Relaxed surfaces of Sr2N8Ti2Ta2KNa (P4/nmm)

Miller indices refer to the conventional cell with roughly a = 3.9 Å, c = 32.0 Å. A slab's termination, or an adsorbate's site, needn't be the most stable one. Unless it was free, the lattice is the bulk crystal's, which may come from another functional.

A (001) slab (2 K, 16 N, 2 Na, 4 Sr, 4 Ta and 4 Ti atoms), relaxed in r2SCAN with the first 20 atoms held:
32
Lattice="3.9097 0 0 0 3.9097 0 0 0 45.4353" pbc="T T F"
N 0.977 0.977 13.358
Sr 2.932 2.932 13.457
Sr 0.977 0.977 15.954
N 2.932 2.932 16.053
Ti 2.932 2.932 17.871
N 2.932 0.977 18.506
N 0.977 2.932 18.506
Ta 0.977 0.977 19.299
N 0.977 0.977 21.084
K 2.932 2.932 21.631
Na 0.977 0.977 23.722
N 2.932 2.932 24.306
Ta 2.932 2.932 26.094
N 2.932 0.977 26.892
N 0.977 2.932 26.892
Ti 0.977 0.977 27.524
N 0.977 0.977 29.342
Sr 2.932 2.932 29.439
Sr 0.977 0.977 31.938
N 2.932 2.932 32.035
K 0.977 0.977 7.661
N 2.932 2.932 8.327
Ta 2.932 2.932 10.113
N 2.932 0.977 10.906
N 0.977 2.932 10.906
Ti 0.977 0.977 11.541
Ti 2.932 2.932 33.852
N 2.932 0.977 34.487
N 0.977 2.932 34.487
Ta 0.977 0.977 35.284
N 0.977 0.977 37.072
Na 2.932 2.932 37.49

A (100) slab (10 K, 80 N, 10 Na, 20 Sr, 20 Ta and 20 Ti atoms), relaxed in r2SCAN:
160
Lattice="3.9097 0 0 0 31.9655 0 0 0 33.1536" pbc="T T F"
K 0.977 25.212 7.576
N 2.932 4.006 7.725
N 2.932 28.585 7.712
N 2.932 12.642 7.801
N 2.932 20.067 7.771
Ti 0.977 29.221 7.801
Ta 0.977 4.815 7.87
Ti 0.977 13.236 7.857
Sr 0.977 1.419 7.952
N 0.977 6.569 8.014
Sr 0.977 17.386 7.992
Ta 0.977 20.837 7.974
N 0.977 14.996 8.145
N 0.977 30.973 8.095
Na 0.977 9.024 8.209
N 0.977 22.597 8.202
N 2.932 9.823 9.399
N 2.932 25.817 9.381
Ta 2.932 27.62 9.518
Ta 2.932 11.625 9.569
Na 2.932 23.191 9.551
N 0.977 28.415 9.643
N 2.932 1.569 9.7
Ti 2.932 3.39 9.726
N 0.977 4.053 9.735
N 0.977 12.427 9.701
N 2.932 17.562 9.728
Sr 2.932 30.897 9.746
Sr 2.932 14.895 9.784
Ti 2.932 19.376 9.778
N 0.977 20.013 9.784
K 2.932 7.127 9.876
K 0.977 25.208 11.437
N 2.932 12.31 11.646
N 2.932 28.274 11.592
Ti 0.977 28.928 11.623
Sr 0.977 1.363 11.741
N 2.932 3.936 11.706
Ti 0.977 12.943 11.662
N 2.932 19.945 11.73
N 0.977 30.742 11.749
Ta 0.977 4.732 11.763
N 0.977 6.511 11.822
N 0.977 14.762 11.79
Sr 0.977 17.334 11.77
Ta 0.977 20.737 11.804
N 0.977 22.52 11.903
Na 0.977 9.116 11.965
Na 2.932 23.12 13.406
N 2.932 9.665 13.451
N 2.932 25.66 13.461
Ta 2.932 27.446 13.521
N 2.932 1.44 13.641
Ta 2.932 11.454 13.551
N 0.977 12.231 13.612
Sr 2.932 14.792 13.645
N 0.977 28.229 13.577
Sr 2.932 30.781 13.626
Ti 2.932 3.255 13.689
N 0.977 3.892 13.687
N 2.932 17.43 13.653
Ti 2.932 19.244 13.705
N 0.977 19.872 13.695
K 2.932 7.011 13.806
K 0.977 25.067 15.422
N 2.932 28.173 15.532
Ti 0.977 28.813 15.535
Sr 0.977 1.275 15.628
N 2.932 12.208 15.556
Ti 0.977 12.829 15.552
N 0.977 14.65 15.612
Sr 0.977 17.257 15.635
N 2.932 19.829 15.646
N 0.977 30.633 15.596
N 2.932 3.825 15.65
Ta 0.977 4.617 15.69
N 0.977 6.401 15.737
Ta 0.977 20.62 15.694
Na 0.977 8.992 15.829
N 0.977 22.405 15.797
Na 2.932 22.974 17.324
N 2.932 9.561 17.357
N 2.932 25.565 17.417
Ta 2.932 11.346 17.46
N 0.977 12.136 17.508
Sr 2.932 14.708 17.519
N 2.932 17.316 17.542
Ta 2.932 27.348 17.464
N 0.977 28.141 17.503
Sr 2.932 30.69 17.525
N 2.932 1.333 17.558
Ti 2.932 3.152 17.618
N 0.977 3.792 17.622
Ti 2.932 19.137 17.602
N 0.977 19.758 17.597
K 2.932 6.898 17.732
K 0.977 24.954 19.348
Ti 0.977 12.722 19.449
Sr 0.977 1.184 19.527
N 2.932 12.094 19.459
N 0.977 14.536 19.501
Sr 0.977 17.173 19.508
N 2.932 19.734 19.542
N 2.932 28.073 19.467
Ti 0.977 28.71 19.464
N 0.977 30.526 19.512
N 2.932 3.736 19.576
Ta 0.977 4.52 19.633
Ta 0.977 20.512 19.603
N 0.977 6.305 19.693
Na 0.977 8.846 19.748
N 0.977 22.301 19.702
Na 2.932 22.849 21.188
N 2.932 9.445 21.251
Ta 2.932 11.228 21.35
N 2.932 25.454 21.332
N 2.932 1.223 21.404
N 0.977 12.02 21.424
Sr 2.932 14.632 21.384
N 2.932 17.204 21.364
Ta 2.932 27.234 21.39
N 0.977 28.03 21.447
Sr 2.932 30.602 21.413
Ti 2.932 3.037 21.53
Ti 2.932 19.023 21.492
N 0.977 19.656 21.507
N 0.977 3.691 21.561
K 2.932 6.757 21.716
K 0.977 24.838 23.278
Sr 0.977 1.068 23.407
N 2.932 11.953 23.37
Ti 0.977 12.59 23.376
N 0.977 14.404 23.425
Sr 0.977 17.071 23.37
N 2.932 27.913 23.419
Ti 0.977 28.576 23.428
N 2.932 3.55 23.51
N 2.932 19.538 23.453
N 0.977 30.396 23.454
Ta 0.977 4.345 23.636
Na 0.977 8.775 23.603
Ta 0.977 20.341 23.584
N 0.977 6.149 23.772
N 0.977 22.142 23.755
Na 2.932 22.942 24.945
N 2.932 9.368 24.951
N 2.932 16.969 25.008
N 2.932 0.992 25.059
N 2.932 25.396 25.14
Ta 2.932 11.129 25.18
Sr 2.932 14.58 25.162
Sr 2.932 30.547 25.201
Ti 2.932 18.729 25.297
Ta 2.932 27.151 25.284
Ti 2.932 2.745 25.353
N 0.977 3.38 25.442
N 0.977 11.899 25.383
N 0.977 19.324 25.352
N 0.977 27.96 25.429
K 2.932 6.753 25.578

A (112) slab (8 K, 64 N, 8 Na, 16 Sr, 16 Ta and 16 Ti atoms), relaxed in r2SCAN with the first 48 atoms held:
128
Lattice="5.5291 0 0 0 32.4402 0 0 0 26.4572" pbc="T T F"
Na 0 7.235 11.327
K 2.765 23.495 11.334
N 2.765 7.811 11.426
N 0 24.035 11.427
Ta 2.765 9.573 11.731
Ta 0 25.794 11.731
N 1.382 1.86 11.8
N 4.147 1.86 11.8
N 1.382 18.076 11.799
N 4.147 18.076 11.799
Ti 0 10.982 11.975
Ti 2.765 27.201 11.975
N 0 12.773 12.284
Sr 2.765 12.869 12.301
N 2.765 28.992 12.284
Sr 0 29.09 12.301
Sr 0 15.33 12.727
N 2.765 15.427 12.744
Sr 2.765 31.55 12.727
N 0 31.647 12.744
Ti 0 0.998 13.053
Ti 2.765 17.217 13.053
N 1.382 10.123 13.229
N 4.147 10.123 13.229
N 1.382 26.339 13.228
N 4.147 26.339 13.228
Ta 2.765 2.406 13.297
Ta 0 18.627 13.297
N 2.765 4.165 13.601
N 0 20.389 13.602
K 0 4.704 13.694
Na 2.765 20.965 13.701
Na 2.765 6.764 14.051
K 0 23.024 14.058
N 0 7.339 14.15
N 2.765 23.563 14.151
N 1.382 1.389 14.524
N 4.147 1.389 14.524
Ta 0 9.102 14.455
N 1.382 17.605 14.523
N 4.147 17.605 14.523
Ta 2.765 25.322 14.455
Ti 2.765 10.511 14.699
Ti 0 26.73 14.699
N 2.765 12.302 15.009
Sr 0 12.398 15.025
N 0 28.521 15.008
Sr 2.765 28.619 15.025
Ta 2.751 3.149 7.975
N 2.745 4.935 8.126
N 1.107 11.232 8.075
Ta 5.484 19.476 8.087
N 3.866 27.507 8.069
K 5.498 5.577 8.163
K 0.085 23.911 8.415
N 5.419 21.225 8.469
Na 2.982 21.911 8.728
N 2.886 24.44 8.656
N 0.269 8.149 8.899
Na 2.585 7.449 8.95
N 1.399 2.438 9.11
N 4.107 2.449 9.113
Ta 0.099 9.94 9.138
N 4.138 18.625 9.123
N 1.325 18.693 9.144
Ta 2.837 26.203 9.087
Ti 2.527 11.546 9.267
Ti 5.279 27.784 9.28
Sr 5.473 13.4 9.545
Sr 2.699 29.64 9.55
N 2.647 13.288 9.719
N 5.396 29.52 9.745
Sr 2.726 15.819 10.006
Sr 5.484 32.05 10.018
N 5.514 15.862 10.139
N 2.74 32.094 10.138
N 1.32 26.83 10.339
Ti 2.748 1.453 10.356
N 4.096 10.593 10.351
Ti 5.509 17.661 10.358
Ta 5.52 2.913 10.545
N 1.365 10.538 10.578
Ta 2.749 19.127 10.577
N 4.11 26.71 10.559
N 5.522 4.675 10.86
N 2.756 20.883 10.948
K 2.759 5.104 10.996
Na 0.032 21.374 11.042
Sr 2.756 14.876 15.421
Sr 5.519 31.089 15.414
N 2.762 31.154 15.437
N 5.525 14.937 15.452
Ti 2.754 0.506 15.796
Ti 5.518 16.733 15.811
N 4.129 9.624 15.862
N 1.343 25.79 15.864
Ta 5.519 1.889 16.011
Ta 2.75 18.133 15.98
N 1.327 9.611 16.093
Na 0.196 20.609 16.14
N 4.079 25.847 16.11
N 2.702 19.914 16.21
N 5.526 3.645 16.381
Na 5.353 6.164 16.415
K 2.746 4.144 16.706
N 3.029 6.83 16.67
N 0.115 23.035 16.921
Ta 2.856 8.598 17.029
K 2.842 22.431 17.073
Ta 0.062 24.838 17.088
N 1.319 0.705 17.213
N 4.159 0.759 17.22
N 1.408 16.99 17.208
N 4.087 16.953 17.211
Ti 5.283 10.159 17.435
Ti 2.504 26.397 17.426
N 5.4 11.953 17.577
N 2.614 28.191 17.557
Sr 2.704 11.999 17.837
Sr 5.455 28.227 17.842
Sr 5.48 14.497 18.01
Sr 2.706 30.725 18.005
N 2.716 14.53 18.195
N 5.464 30.742 18.208
Ti 5.491 0.108 18.311
Ti 2.736 16.342 18.3
N 3.858 9.483 18.457
N 1.087 25.747 18.48

A (101) slab (6 K, 48 N, 6 Na, 12 Sr, 12 Ta and 12 Ti atoms), relaxed in r2SCAN with the first 36 atoms held:
96
Lattice="3.9097 0 0 0 32.2037 0 0 0 27.4511" pbc="T T F"
N 2.932 5.501 11.589
Na 0.977 22.186 11.661
Na 2.932 8.119 11.91
N 0.977 24.804 11.981
Ta 0.977 26.576 12.198
N 0.977 11.266 12.294
N 2.932 27.363 12.294
Ti 2.932 11.893 12.371
N 2.932 13.697 12.592
Sr 0.977 29.897 12.604
N 0.977 0.269 12.919
Sr 2.932 16.274 12.907
Ti 0.977 2.073 13.14
N 2.932 2.705 13.217
N 0.977 18.802 13.216
Ta 2.932 19.594 13.313
N 2.932 21.369 13.53
K 0.977 5.806 13.596
N 0.977 8.461 13.921
K 2.932 24.024 13.855
Ta 0.977 10.236 14.138
N 2.932 11.028 14.235
N 0.977 27.126 14.234
Ti 2.932 27.757 14.312
Sr 0.977 13.557 14.544
N 2.932 29.561 14.532
Sr 2.932 32.137 14.847
N 0.977 16.133 14.859
Ti 0.977 17.937 15.08
N 0.977 2.467 15.157
N 2.932 18.565 15.157
Ta 2.932 3.254 15.253
N 2.932 5.026 15.47
Na 0.977 21.712 15.542
Na 2.932 7.644 15.79
N 0.977 24.33 15.862
N 0.977 25.242 8.26
Ta 0.977 27.008 8.342
N 2.932 27.81 8.303
Na 0.977 22.806 8.386
N 0.977 11.834 8.52
Ti 2.932 12.421 8.615
Sr 0.977 30.447 8.88
N 2.932 14.181 9.039
Sr 2.932 16.549 9.147
N 0.977 19.33 9.138
N 0.977 0.621 9.343
Ti 0.977 2.41 9.342
N 2.932 3.063 9.361
Ta 2.932 20.028 9.43
N 2.932 21.832 9.55
K 0.977 6.351 9.67
K 2.932 24.569 10.049
Ta 0.977 10.675 10.249
N 0.977 8.883 10.27
N 0.977 27.524 10.287
N 2.932 11.505 10.408
Ti 2.932 28.184 10.365
N 2.932 29.991 10.564
Sr 0.977 13.923 10.66
N 0.977 16.692 10.911
Sr 2.932 0.443 10.988
Ti 0.977 18.473 11.173
N 2.932 19.165 11.207
N 0.977 2.907 11.29
Ta 2.932 3.717 11.317
Ta 0.977 26.113 16.134
N 0.977 10.666 16.244
N 2.932 26.924 16.161
Ti 2.932 11.358 16.278
N 2.932 13.138 16.54
Sr 0.977 29.387 16.463
Sr 2.932 15.907 16.791
N 0.977 32.043 16.887
N 0.977 18.325 17.044
Ti 0.977 1.646 17.086
N 2.932 2.306 17.165
Ta 2.932 19.155 17.202
N 2.932 20.948 17.181
K 0.977 5.261 17.402
K 2.932 23.48 17.781
N 0.977 7.999 17.901
Ta 0.977 9.803 18.021
N 0.977 26.767 18.09
Ti 2.932 27.421 18.109
N 2.932 29.209 18.108
N 2.932 10.5 18.313
Sr 0.977 13.282 18.304
N 0.977 15.649 18.412
Sr 2.932 31.587 18.571
Ti 0.977 17.41 18.836
N 2.932 17.997 18.931
N 0.977 2.021 19.148
Ta 2.932 2.823 19.11
Na 2.932 7.025 19.066
N 2.932 4.589 19.191

A (103) slab (6 K, 48 N, 6 Na, 12 Sr, 12 Ta and 12 Ti atoms), relaxed in r2SCAN with the first 42 atoms held:
96
Lattice="3.9097 0 0 0 34.0495 0 0 0 27.3516" pbc="T T F"
N 0.977 14.585 11.387
N 2.932 26.104 11.449
K 0.977 3.472 11.473
N 0.977 9.084 11.45
Ti 2.932 9.677 11.668
Ti 0.977 16.291 12.013
N 2.932 16.885 12.231
K 2.932 22.497 12.208
N 0.977 33.914 12.232
N 2.932 11.383 12.294
Sr 0.977 28.501 12.328
N 0.977 5.982 12.395
Ta 2.932 0.609 12.505
Ta 0.977 7.661 13.011
N 2.932 2.284 13.12
Sr 2.932 13.82 13.188
N 0.977 30.937 13.222
N 2.932 8.41 13.286
Na 0.977 19.862 13.323
N 0.977 25.431 13.284
Ti 2.932 26.028 13.503
Ti 0.977 32.644 13.848
Na 2.932 4.76 14.029
N 0.977 16.212 14.066
N 2.932 27.734 14.129
N 2.932 33.24 14.067
Sr 0.977 10.802 14.163
N 0.977 22.338 14.231
Ta 2.932 16.961 14.341
Ta 0.977 24.013 14.846
N 2.932 18.64 14.957
Sr 2.932 30.171 15.023
K 0.977 2.125 15.144
N 0.977 7.737 15.121
N 0.977 13.239 15.057
N 2.932 24.758 15.119
Ti 2.932 8.331 15.339
Ti 0.977 14.945 15.683
N 2.932 15.538 15.901
K 2.932 21.15 15.878
N 0.977 32.567 15.903
N 2.932 10.037 15.965
K 0.977 4.789 7.851
N 0.977 10.479 7.896
Ti 2.932 11.03 8.123
N 0.977 1.109 8.468
Ta 2.932 1.724 8.806
N 0.977 7.218 8.916
N 2.932 12.641 8.94
Sr 0.977 29.843 8.938
N 2.932 3.476 9.225
Ta 0.977 8.97 9.317
Sr 2.932 14.897 9.616
N 0.977 26.829 9.587
N 2.932 9.73 9.661
N 0.977 32.091 9.808
Ti 2.932 27.24 9.893
Ti 0.977 33.87 10.072
Na 2.932 6.259 10.198
Na 0.977 21.19 10.239
N 0.977 17.575 10.253
N 2.932 29.048 10.324
N 2.932 0.536 10.413
Sr 0.977 12.021 10.476
Ta 2.932 18.182 10.701
N 0.977 23.612 10.662
N 2.932 19.917 11.197
Ta 0.977 25.321 11.156
Sr 2.932 31.567 11.378
Sr 0.977 27.105 15.974
N 0.977 4.705 16.155
Ta 2.932 33.351 16.196
N 2.932 1.01 16.69
Ta 0.977 6.44 16.65
Sr 2.932 12.601 16.875
N 0.977 24.086 16.939
N 0.977 29.623 17.027
Na 2.932 3.432 17.113
N 2.932 7.047 17.098
Na 0.977 18.363 17.154
Ti 2.932 24.801 17.28
N 2.932 26.58 17.544
Ti 0.977 31.431 17.458
Sr 0.977 9.725 17.735
N 0.977 14.892 17.69
N 2.932 31.842 17.764
Ta 2.932 15.652 18.035
N 0.977 21.146 18.126
N 0.977 11.981 18.412
N 2.932 17.404 18.435
Sr 2.932 28.829 18.414
Ta 0.977 22.898 18.545
N 2.932 23.513 18.884
Ti 0.977 13.592 19.229
N 2.932 14.143 19.456
K 2.932 19.833 19.501

A (113) slab (8 K, 64 N, 8 Na, 16 Sr, 16 Ta and 16 Ti atoms), relaxed in r2SCAN with the first 54 atoms held:
128
Lattice="5.5291 0 0 2.7646 33.0239 0 0 0 27.2429" pbc="T T F"
N 5.529 19.218 11.516
N 4.147 25.179 11.634
N 6.911 25.179 11.634
Sr 2.765 30.414 11.564
N 5.529 30.509 11.589
Na 2.765 19.784 11.662
Ti 2.765 9.284 11.794
Ti 5.529 32.269 12.046
N 1.382 16.368 12.204
N 4.147 16.368 12.204
K 5.529 21.807 12.187
N 2.765 11.043 12.251
Sr 5.529 11.137 12.275
N 2.765 22.337 12.325
Ta 5.529 0.627 12.404
Ta 2.765 24.065 12.773
N 5.529 2.355 12.853
Sr 2.765 13.555 12.902
N 5.529 13.65 12.927
K 2.765 2.885 12.99
N 1.382 8.324 12.973
N 4.147 8.324 12.973
Ti 5.529 25.448 13.132
Ti 5.529 15.409 13.383
Na 5.529 4.908 13.515
N 4.147 32.537 13.543
N 6.911 32.537 13.543
N 5.529 27.207 13.588
Sr 2.765 27.303 13.613
N 2.765 5.474 13.662
Ta 2.765 16.793 13.743
Ta 2.765 7.205 14.111
N 2.765 18.524 14.192
Sr 5.529 29.719 14.24
Na 5.529 19.09 14.338
N 4.147 24.485 14.31
N 6.911 24.485 14.31
N 2.765 29.815 14.265
Ti 5.529 8.589 14.47
Ti 2.765 31.574 14.722
N 5.529 10.348 14.927
N 1.382 15.674 14.88
N 4.147 15.674 14.88
K 2.765 21.113 14.863
Sr 2.765 10.443 14.951
N 5.529 21.643 15.001
Ta 5.529 32.957 15.08
Ta 5.529 23.371 15.449
N 2.765 1.661 15.529
N 1.382 7.63 15.649
N 4.147 7.63 15.649
Sr 5.529 12.861 15.578
N 2.765 12.955 15.603
K 5.529 2.191 15.666
Ti 5.529 26.779 7.966
N 5.529 28.567 8.207
N 1.403 0.743 8.377
N 4.126 0.743 8.377
Sr 2.765 28.629 8.413
Ta 2.765 18.045 8.608
Sr 5.529 31.141 8.689
N 4.19 26.045 9.005
N 6.868 26.045 9.005
N 2.765 19.77 9.116
N 2.765 31.047 9.065
Ti 5.529 9.902 9.327
K 2.765 22.547 9.339
Ti 2.765 32.886 9.343
Na 5.529 20.457 9.43
N 5.529 11.709 9.591
N 4.12 17.131 9.577
N 6.939 17.131 9.577
N 5.529 23.067 9.597
Ta 2.765 1.306 9.696
K 5.529 3.657 9.776
Sr 2.765 11.726 9.768
N 2.765 3.118 10.089
Ta 5.529 24.799 10.102
Sr 5.529 14.208 10.185
N 1.338 9.169 10.352
N 4.191 9.169 10.352
N 2.765 14.259 10.384
Ti 2.765 26.172 10.425
Ti 2.765 16.041 10.731
Sr 5.529 28.039 10.936
N 1.397 0.21 10.97
N 4.132 0.21 10.97
Ta 5.529 17.49 11.048
N 2.765 27.911 10.951
Na 2.765 5.462 11.105
N 5.529 6.155 11.066
Ta 5.529 7.909 11.464
Ti 2.765 24.781 15.777
Na 2.765 4.336 16.089
Ti 2.765 14.706 16.095
N 2.765 26.575 16.143
N 5.529 4.781 16.285
Sr 5.529 26.548 16.272
N 4.152 31.86 16.344
N 6.906 31.86 16.344
Ta 5.529 16.087 16.376
Na 2.765 18.452 16.686
Ta 5.529 6.509 16.78
N 5.529 17.851 16.76
Sr 2.765 28.929 16.837
N 5.529 29.156 16.841
N 4.122 23.73 16.943
N 6.936 23.73 16.943
Ti 2.765 7.956 17.117
Ti 5.529 30.836 17.359
N 2.765 9.733 17.475
N 1.337 14.831 17.516
N 4.192 14.831 17.516
K 5.529 20.461 17.571
Sr 5.529 9.791 17.656
N 2.765 21.16 17.735
Ta 2.765 32.325 17.71
Ta 2.765 22.93 18.017
Sr 2.765 12.257 18.089
N 5.529 1.004 18.224
N 1.403 6.859 18.27
N 4.126 6.859 18.27
N 5.529 12.286 18.273
Na 5.529 3.688 18.417
K 2.765 1.596 18.451
Ti 5.529 14.095 18.535
N 2.765 4.241 18.728
Ta 2.765 5.966 19.241
